Relaxed point defects in HfMoC2 (R3m)

Each is one defect in a periodic cell, named by the atoms that it adds and removes. Nearby atoms may have rearranged, and its site needn't be the most stable one. Unless it was free, the lattice is the bulk crystal's, which may come from another functional.

O in place of one C atom (C29Hf15Mo15O), relaxed in r2SCAN:
60
Lattice="-4.6728 8.0936 0 7.788 -0.8993 -5.4311 -7.788 -0.8993 -5.4311" pbc="T T T"
Hf -1.55 0.893 -10.848
Hf -3.121 3.595 -10.849
C 0.008 -0.007 -9.336
C -1.552 2.703 -9.325
C -3.113 5.394 -9.332
Mo -4.667 0.914 -7.988
Mo -1.55 0.906 -7.989
Mo 1.547 0.89 -7.992
Mo -6.226 3.601 -7.98
Mo -3.113 3.603 -7.981
Mo 0.008 3.61 -7.98
Mo -7.785 6.298 -7.989
Mo -4.67 6.296 -7.99
Mo -1.553 6.293 -7.991
C -3.124 0.014 -6.756
C 0 0.016 -6.767
C 3.133 0.003 -6.759
C -6.219 -0.012 -6.748
C -7.788 2.699 -6.744
C -4.672 2.711 -6.74
C -1.55 2.71 -6.742
C 1.546 2.68 -6.722
C -9.343 5.407 -6.743
C -6.225 5.399 -6.743
C -3.115 5.399 -6.743
C 0.006 5.406 -6.743
Hf -1.565 -0.872 -5.464
Hf 1.57 -0.873 -5.465
Hf -4.671 -0.896 -5.425
Hf -6.231 1.796 -5.425
Hf -3.116 1.812 -5.426
Hf 0.005 1.807 -5.414
Hf 3.125 1.799 -5.427
Hf -7.782 4.504 -5.413
Hf -4.672 4.496 -5.399
Hf -1.557 4.508 -5.412
Hf 1.574 4.494 -5.417
Hf 0.008 7.192 -5.423
Hf 3.121 7.164 -5.43
O -4.669 6.463 -4.196
C -4.671 0.898 -3.904
C -1.559 0.892 -3.898
C 1.564 0.894 -3.898
C 4.68 0.901 -3.896
C -6.213 3.602 -3.899
C -3.126 3.604 -3.895
C 0.003 3.599 -3.886
C 3.12 3.609 -3.898
C -7.772 6.295 -3.909
C -1.566 6.299 -3.907
C 1.564 6.294 -3.901
Mo -3.099 1.792 -2.557
Mo 0.002 1.779 -2.55
Mo -4.669 4.374 -2.466
Mo -1.558 4.508 -2.547
Mo -6.249 7.205 -2.548
Mo -3.085 7.209 -2.548
C -4.668 6.255 -1.41
C -1.558 0.881 -1.314
C -3.091 3.577 -1.291
